Relaxed structures: Pbam Pb3O4(100) on Fd-3m Si(111)

2 cells of Pb3O4(100) on 5 of Si(111), with [001] along [1-21]; the film is strained by −2.9% and −3.3% in the plane and +1.8% along its normal. The learned potential PET-MAD placed the film on the substrate, for up to three pairs of terminations. DFT then relaxed up to 6 Å on each side of the interface, with the rest of the substrate held and the rest of the film rigid, and the same atoms of each slab alone.

The interface (5 H, 56 O, 42 Pb and 80 Si atoms), relaxed in r2SCAN+rVV10:
183
Lattice="0 6.6516 0 -9.6007 -3.3258 0 0 0 64" pbc="T T F"
H -9.589 -3.32 6.971
H -7.669 0.006 6.971
H -3.829 0.006 6.971
H -5.749 3.332 6.971
H -1.909 3.332 6.971
Si -9.592 -3.322 8.465
Si -7.672 0.004 8.465
Si -3.832 0.004 8.465
Si -5.752 3.33 8.465
Si -1.911 3.33 8.465
Si -7.673 -2.215 9.222
Si -9.593 1.111 9.222
Si -5.753 1.111 9.222
Si -1.913 1.111 9.222
Si -3.833 4.437 9.222
Si -7.671 -2.214 11.57
Si -9.591 1.112 11.57
Si -5.751 1.112 11.57
Si -1.911 1.112 11.57
Si -3.831 4.438 11.57
Si -9.591 -1.106 12.35
Si -5.751 -1.106 12.35
Si -7.671 2.22 12.35
Si -3.831 2.22 12.35
Si -1.911 5.546 12.35
Si -5.76 -1.109 14.697
Si -7.681 2.217 14.697
Si -3.84 2.217 14.697
Si 0 2.217 14.697
Si -1.92 5.543 14.697
Si -7.681 0 15.481
Si -3.84 0 15.481
Si 0 0 15.481
Si -5.76 3.326 15.481
Si -1.92 3.326 15.481
Si -7.681 0 17.832
Si -3.84 0 17.832
Si 0 0 17.832
Si -5.76 3.326 17.832
Si -1.92 3.326 17.832
Si -7.681 -2.217 18.616
Si -5.76 1.109 18.616
Si -1.92 1.109 18.616
Si -3.84 4.434 18.616
Si 0 4.434 18.616
Si -7.681 -2.217 20.968
Si -5.76 1.109 20.968
Si -1.92 1.109 20.968
Si -3.84 4.434 20.968
Si 0 4.434 20.968
Si -5.76 -1.109 21.752
Si -7.681 2.217 21.752
Si -3.84 2.217 21.752
Si 0 2.217 21.752
Si -1.92 5.543 21.752
Si -5.76 -1.109 24.104
Si -7.681 2.217 24.104
Si -3.84 2.217 24.104
Si 0 2.217 24.104
Si -1.92 5.543 24.104
Si -7.681 0 24.887
Si -3.84 0 24.887
Si 0 0 24.887
Si -5.76 3.326 24.887
Si -1.92 3.326 24.887
Si -5.723 3.304 27.231
Si -1.936 3.333 27.244
Si -0.01 6.638 27.218
Si -7.668 0.028 27.254
Si -3.861 -0.004 27.259
Si -7.663 -2.238 27.902
Si -1.926 1.103 28.003
Si -0.018 4.43 28.046
Si -5.754 1.115 28.137
Si -3.845 4.435 28.097
Si -7.606 -2.229 30.194
Si -1.903 1.128 30.335
Si -0.056 4.449 30.398
Si -5.758 1.158 30.536
Si -3.896 4.46 30.476
Si -9.509 -1.168 31.047
Si -7.769 2.255 31.242
Si -5.855 -1.107 31.266
Si -3.753 2.223 31.329
Si -1.984 5.607 31.26
O -9.262 -1.337 32.643
O -7.936 2.442 32.841
O -3.408 2.215 32.908
O -2.016 5.709 32.91
Pb -7.354 -1.924 33.672
Pb -1.256 3.809 34.173
Pb -1.189 0.572 34.464
Pb -4.466 2.297 34.987
Pb -4.453 -1.024 35.197
O -8.378 -0.434 35.161
Pb -7.811 1.757 35.364
O -0.385 5.426 35.522
O -3.093 3.941 35.614
O -3.107 0.636 35.693
Pb -9.081 -1.011 37.148
O -5.027 -0.982 37.418
O -7.766 3.862 37.436
O -5.042 2.32 37.512
O -7.855 0.79 37.622
Pb -2.901 2.347 38.542
Pb -2.857 -0.981 38.577
Pb -5.966 0.652 38.622
Pb -5.97 4.027 38.575
Pb -8.956 2.404 38.87
O -4.035 0.685 39.616
O -4.035 4.011 39.616
O -6.791 -0.983 39.709
O -6.791 2.343 39.709
O -1.989 2.337 40.902
O -1.989 5.662 40.902
O -8.837 -2.645 40.994
O -8.837 0.681 40.994
Pb -4.172 -0.981 41.988
Pb -1.113 0.679 42.038
Pb -4.172 2.345 41.988
Pb -1.113 4.005 42.038
Pb -7.658 -0.984 42.082
Pb -7.658 2.342 42.082
O -2.992 0.675 43.08
O -2.992 4.001 43.08
O -0.236 2.347 43.177
O -0.236 5.673 43.177
O -5.036 -0.972 44.369
O -5.036 2.354 44.369
O -7.789 -2.648 44.457
O -7.789 0.678 44.457
Pb -8.971 -0.979 45.545
Pb -2.856 -0.98 45.454
Pb -5.913 0.684 45.506
Pb -8.971 2.347 45.545
Pb -2.856 2.346 45.454
Pb -5.913 4.009 45.506
O -4.035 0.685 46.548
O -4.035 4.011 46.548
O -6.791 -0.983 46.641
O -6.791 2.343 46.641
O -1.989 2.337 47.834
O -1.989 5.662 47.834
O -8.837 -2.645 47.926
O -8.837 0.681 47.926
Pb -4.172 -0.981 48.92
Pb -4.172 2.345 48.92
Pb -7.658 -0.984 49.014
Pb -1.113 0.679 48.97
Pb -7.658 2.342 49.014
Pb -1.113 4.005 48.97
O -2.992 0.675 50.012
O -2.992 4.001 50.012
O -0.236 2.347 50.109
O -0.236 5.673 50.109
O -5.036 -0.972 51.301
O -5.036 2.354 51.301
O -7.789 -2.648 51.389
O -7.789 0.678 51.389
Pb -2.832 -0.978 52.413
Pb -5.91 0.687 52.422
Pb -2.832 2.348 52.413
Pb -5.91 4.013 52.422
Pb -8.983 -0.981 52.461
Pb -8.983 2.345 52.461
O -4.034 0.684 53.468
O -4.034 4.01 53.468
O -6.794 -0.979 53.569
O -6.794 2.346 53.569
O -8.827 -2.647 54.829
O -8.827 0.679 54.829
O -2.007 2.346 54.792
O -2.007 5.672 54.792
Pb -7.685 -0.985 55.849
Pb -4.1 -0.979 55.796
Pb -7.685 2.341 55.849
Pb -4.1 2.346 55.796
Pb -1.118 0.682 56.021
Pb -1.118 4.008 56.021
O -3.07 0.683 56.873
O -3.07 4.009 56.873
O -0.143 2.345 56.975
O -0.143 5.671 56.975

The strained slab of Pbam Pb3O4(100) alone (56 O and 42 Pb atoms), relaxed in r2SCAN+rVV10:
98
Lattice="0 6.6516 0 -9.6007 -3.3258 0 0 0 36" pbc="T T F"
O -2.06 2.312 6.531
O -2.06 5.638 6.531
O -8.766 -2.676 6.639
O -8.766 0.649 6.639
Pb -1.099 0.649 7.505
Pb -1.099 3.975 7.505
Pb -4.113 -1.013 7.619
Pb -4.113 2.313 7.619
Pb -7.729 -1.013 7.72
Pb -7.729 2.312 7.72
O -2.998 0.65 8.665
O -0.206 2.312 8.732
O -2.998 3.976 8.665
O -0.206 5.638 8.732
O -5.018 -1.013 9.936
O -5.018 2.312 9.936
O -7.782 -2.677 10.041
O -7.782 0.649 10.041
Pb -2.844 2.314 11.025
Pb -2.844 5.64 11.025
Pb -8.972 -1.014 11.114
Pb -5.903 0.649 11.073
Pb -8.973 2.312 11.113
Pb -5.903 3.975 11.073
O -4.024 0.653 12.11
O -4.024 3.978 12.11
O -6.781 -1.015 12.203
O -6.781 2.311 12.203
O -1.979 2.304 13.396
O -1.979 5.63 13.396
O -8.826 -2.677 13.488
O -8.826 0.648 13.488
Pb -4.162 -1.013 14.482
Pb -1.103 0.647 14.532
Pb -4.162 2.312 14.482
Pb -1.103 3.973 14.532
Pb -7.648 -1.016 14.576
Pb -7.648 2.31 14.576
O -2.982 0.643 15.574
O -2.982 3.969 15.574
O -0.226 2.315 15.671
O -0.226 5.641 15.671
O -5.026 -1.004 16.863
O -5.026 2.322 16.863
O -7.779 -2.68 16.951
O -7.779 0.646 16.951
Pb -2.846 2.314 17.948
Pb -2.846 5.64 17.948
Pb -8.96 -1.011 18.04
Pb -5.902 0.651 18
Pb -8.96 2.314 18.04
Pb -5.902 3.977 18
O -4.024 0.653 19.042
O -4.024 3.978 19.042
O -6.781 -1.015 19.135
O -6.781 2.311 19.135
O -1.979 2.304 20.328
O -1.979 5.63 20.328
O -8.826 -2.677 20.42
O -8.826 0.648 20.42
Pb -4.162 -1.013 21.414
Pb -4.162 2.312 21.414
Pb -7.648 -1.016 21.508
Pb -1.103 0.647 21.464
Pb -7.648 2.31 21.508
Pb -1.103 3.973 21.464
O -2.982 0.643 22.506
O -2.982 3.969 22.506
O -0.226 2.315 22.603
O -0.226 5.641 22.603
O -5.026 -1.004 23.794
O -5.026 2.322 23.794
O -7.779 -2.68 23.883
O -7.779 0.646 23.883
Pb -5.899 0.655 24.916
Pb -2.821 2.316 24.906
Pb -5.899 3.981 24.916
Pb -2.821 5.641 24.906
Pb -8.973 -1.013 24.955
Pb -8.973 2.313 24.955
O -4.024 0.652 25.962
O -4.024 3.978 25.962
O -6.784 -1.012 26.063
O -6.784 2.314 26.063
O -8.816 -2.679 27.323
O -8.816 0.647 27.323
O -1.997 2.314 27.286
O -1.997 5.639 27.286
Pb -7.675 -1.017 28.343
Pb -4.09 -1.012 28.29
Pb -7.675 2.309 28.343
Pb -4.09 2.314 28.29
Pb -1.108 0.65 28.515
Pb -1.108 3.976 28.515
O -3.06 0.651 29.367
O -3.06 3.976 29.367
O -0.133 2.313 29.469
O -0.133 5.638 29.469
